Relaxed crystal structures

Sc3Al2N2 (R-3m), relaxed in r2SCAN:
{"group": "R-3m", "cell": {"a": 3.178, "c": 36.069}, "sites": [["Sc", "3a", 0, 0, 0], ["Sc", "6c", 0, 0, 0.4026], ["N", "6c", 0, 0, 0.2961], ["Al", "6c", 0, 0, 0.137]]}

Zr3Al2N2 (R-3m), relaxed in r2SCAN:
{"group": "R-3m", "cell": {"a": 3.194, "c": 36.921}, "sites": [["Zr", "3a", 0, 0, 0], ["Zr", "6c", 0, 0, 0.4053], ["N", "6c", 0, 0, 0.2975], ["Al", "6c", 0, 0, 0.1362]]}

Sc9Al4N6 (Cmcm), relaxed in r2SCAN:
{"group": "Cmcm", "cell": {"a": 9.715, "b": 5.606, "c": 19.862}, "sites": [["Sc", "4a", 0, 0, 0], ["Sc", "8e", 0.3321, 0, 0], ["Sc", "8f", 0, 0.6596, 0.1247], ["Sc", "16h", 0.337, 0.6701, 0.1249], ["N", "8f", 0, 0.3332, 0.0654], ["N", "16h", 0.3332, 0.3334, 0.0675], ["Al", "4c", 0, 0.3335, 0.25], ["Al", "4c", 0, 0.8926, 0.25], ["Al", "8g", 0.2204, 0.5535, 0.25]]}

Sc8Al5N4 (P63/m), relaxed in r2SCAN:
{"group": "P6_3/m", "cell": {"a": 6.559, "c": 14.409}, "sites": [["Sc", "4f", "1/3", "2/3", 0.0753], ["Sc", "12i", 0.8437, 0.6703, 0.0867], ["N", "2b", 0, 0, 0], ["N", "6g", 0.5, 0, 0], ["Al", "2a", 0, 0, 0.25], ["Al", "2d", "2/3", "1/3", 0.25], ["Al", "6h", 0.5743, 0.6798, 0.25]]}

Zr8Al5N4 (P63/m), relaxed in r2SCAN:
{"group": "P6_3/m", "cell": {"a": 6.573, "c": 14.438}, "sites": [["Zr", "4f", "1/3", "2/3", 0.0791], ["Zr", "12i", 0.8433, 0.6697, 0.093], ["N", "2b", 0, 0, 0], ["N", "6g", 0.5, 0, 0], ["Al", "2a", 0, 0, 0.25], ["Al", "2d", "2/3", "1/3", 0.25], ["Al", "6h", 0.5705, 0.6767, 0.25]]}

Zr6Al4N3 (Cmcm), relaxed in r2SCAN:
{"group": "Cmcm", "cell": {"a": 9.891, "b": 17.128, "c": 14.414}, "sites": [["Zr", "8f", 0, 0.113, 0.0782], ["Zr", "8f", 0, 0.4435, 0.083], ["Zr", "8f", 0, 0.7769, 0.108], ["Zr", "16h", 0.3306, 0.1095, 0.0903], ["Zr", "16h", 0.3307, 0.447, 0.0908], ["Zr", "16h", 0.3385, 0.7775, 0.0866], ["N", "4a", 0, 0, 0], ["N", "8e", 0.3341, 0, 0], ["N", "8f", 0, 0.3324, -0.006], ["N", "16h", 0.3326, 0.3322, 0.0027], ["Al", "4c", 0, 0.9195, 0.25], ["Al", "4c", 0, 0.6301, 0.25], ["Al", "8g", 0.2248, 0.8519, 0.25], ["Al", "8g", 0.2157, 0.7067, 0.25], ["Al", "4c", 0, 0.2027, 0.25], ["Al", "8g", 0.1366, 0.0657, 0.25], ["Al", "4c", 0, 0.3515, 0.25], ["Al", "8g", 0.1389, 0.491, 0.25]]}

Zr6Al4N3 (Cmcm), relaxed in LDA:
{"group": "Cmcm", "cell": {"a": 9.76, "b": 16.908, "c": 14.219}, "sites": [["Zr", "8f", 0, 0.1127, 0.079], ["Zr", "8f", 0, 0.4432, 0.0827], ["Zr", "8f", 0, 0.7772, 0.104], ["Zr", "16h", 0.3302, 0.1097, 0.0894], ["Zr", "16h", 0.3308, 0.4468, 0.0899], ["Zr", "16h", 0.3385, 0.7774, 0.0861], ["N", "4a", 0, 0, 0], ["N", "8e", 0.3339, 0, 0], ["N", "8f", 0, 0.3322, -0.0064], ["N", "16h", 0.3334, 0.3322, 0.0036], ["Al", "4c", 0, 0.9194, 0.25], ["Al", "4c", 0, 0.6298, 0.25], ["Al", "8g", 0.2256, 0.8521, 0.25], ["Al", "8g", 0.216, 0.7066, 0.25], ["Al", "4c", 0, 0.2029, 0.25], ["Al", "8g", 0.1371, 0.0652, 0.25], ["Al", "4c", 0, 0.3514, 0.25], ["Al", "8g", 0.1387, 0.491, 0.25]]}

Sc6Al4N3 (Cmcm), relaxed in r2SCAN:
{"group": "Cmcm", "cell": {"a": 9.845, "b": 17.055, "c": 14.414}, "sites": [["Sc", "8f", 0, 0.1124, 0.0755], ["Sc", "8f", 0, 0.4432, 0.08], ["Sc", "8f", 0, 0.7775, 0.0972], ["Sc", "16h", 0.3288, 0.1095, 0.0847], ["Sc", "16h", 0.3314, 0.4472, 0.0855], ["Sc", "16h", 0.3393, 0.7767, 0.0804], ["N", "4a", 0, 0, 0], ["N", "8e", 0.3343, 0, 0], ["N", "8f", 0, 0.3333, -0.005], ["N", "16h", 0.3334, 0.3332, 0.0042], ["Al", "4c", 0, 0.9208, 0.25], ["Al", "4c", 0, 0.6277, 0.25], ["Al", "8g", 0.2307, 0.8538, 0.25], ["Al", "8g", 0.2193, 0.7058, 0.25], ["Al", "4c", 0, 0.2026, 0.25], ["Al", "8g", 0.1368, 0.0649, 0.25], ["Al", "4c", 0, 0.3522, 0.25], ["Al", "8g", 0.1372, 0.4915, 0.25]]}

Zr6Al4N3 (C2/m), relaxed in r2SCAN:
{"group": "C2/m", "cell": {"a": 17.136, "b": 9.891, "c": 10.484, "beta": 136.57}, "sites": [["Zr", "4i", 0.182, 0, 0.1555], ["Zr", "4i", 0.5171, 0, 0.166], ["Zr", "4i", 0.8726, 0, 0.2156], ["Zr", "8j", 0.1895, 0.331, 0.1799], ["Zr", "8j", 0.5274, 0.3301, 0.1816], ["Zr", "8j", 0.8546, 0.3382, 0.1734], ["N", "2a", 0, 0, 0], ["N", "4g", 0, 0.3343, 0], ["N", "4i", 0.3269, 0, -0.0115], ["N", "8j", 0.3347, 0.3325, 0.0062], ["Al", "4i", 0.1442, 0, 0.4979], ["Al", "8j", 0.0739, 0.2201, 0.5029], ["Al", "4i", 0.4226, 0, 0.4935], ["Al", "8j", 0.2848, 0.1375, 0.4939]]}

Sc9Al4N6 (C2/m), relaxed in r2SCAN:
{"group": "C2/m", "cell": {"a": 16.864, "b": 9.736, "c": 10.518, "beta": 110.82}, "sites": [["Sc", "2a", 0, 0, 0], ["Sc", "4g", 0, 0.3319, 0], ["Sc", "4i", 0.333, 0, -0.0007], ["Sc", "8j", 0.3351, 0.3344, 0.0054], ["Sc", "4i", 0.9486, 0, 0.2679], ["Sc", "4i", 0.276, 0, 0.2445], ["Sc", "4i", 0.6104, 0, 0.2485], ["Sc", "8j", 0.2763, 0.3308, 0.2523], ["Sc", "8j", 0.6131, 0.3324, 0.2515], ["Sc", "8j", 0.9447, 0.3369, 0.253], ["N", "4i", 0.14, 0, 0.131], ["N", "4i", 0.4743, 0, 0.1328], ["N", "4i", 0.8087, 0, 0.1391], ["N", "8j", 0.1402, 0.3334, 0.1323], ["N", "8j", 0.4752, 0.3336, 0.138], ["N", "8j", 0.8071, 0.3333, 0.1327], ["Al", "4i", 0.1488, 0, 0.4982], ["Al", "8j", 0.0748, 0.2231, 0.5014], ["Al", "4i", 0.4241, 0, 0.4958], ["Al", "8j", 0.2867, 0.1376, 0.4961]]}

Sc2AlN (P63/mmc), relaxed in r2SCAN:
{"group": "P6_3/mmc", "cell": {"a": 3.174, "c": 14.737}, "sites": [["Sc", "4f", "1/3", "2/3", 0.084], ["Al", "2b", 0, 0, 0.25], ["N", "2a", 0, 0, 0]]}

Sc6Al4N3 (C2/m), relaxed in r2SCAN:
{"group": "C2/m", "cell": {"a": 17.035, "b": 9.841, "c": 10.464, "beta": 136.37}, "sites": [["Sc", "4i", 0.1785, 0, 0.1482], ["Sc", "4i", 0.5158, 0, 0.1627], ["Sc", "4i", 0.8645, 0, 0.1959], ["Sc", "8j", 0.1844, 0.3296, 0.169], ["Sc", "8j", 0.5232, 0.3308, 0.1712], ["Sc", "8j", 0.8482, 0.3393, 0.1604], ["N", "2a", 0, 0, 0], ["N", "4g", 0, 0.3349, 0], ["N", "4i", 0.3298, 0, -0.0086], ["N", "8j", 0.3373, 0.333, 0.0094], ["Al", "4i", 0.1459, 0, 0.4985], ["Al", "8j", 0.075, 0.2251, 0.5021], ["Al", "4i", 0.4219, 0, 0.4926], ["Al", "8j", 0.2831, 0.1371, 0.4919]]}

Sc6Al4N3 (P4/mmm), relaxed in r2SCAN:
{"group": "P4/mmm", "cell": {"a": 3.19, "c": 19.676}, "sites": [["Sc", "1a", 0, 0, 0], ["N", "1c", 0.5, 0.5, 0], ["Sc", "2h", 0.5, 0.5, 0.1119], ["N", "2g", 0, 0, 0.1125], ["Al", "2g", 0, 0, 0.2114], ["Sc", "2h", 0.5, 0.5, 0.3059], ["Al", "2g", 0, 0, 0.4027], ["Sc", "1d", 0.5, 0.5, 0.5]]}
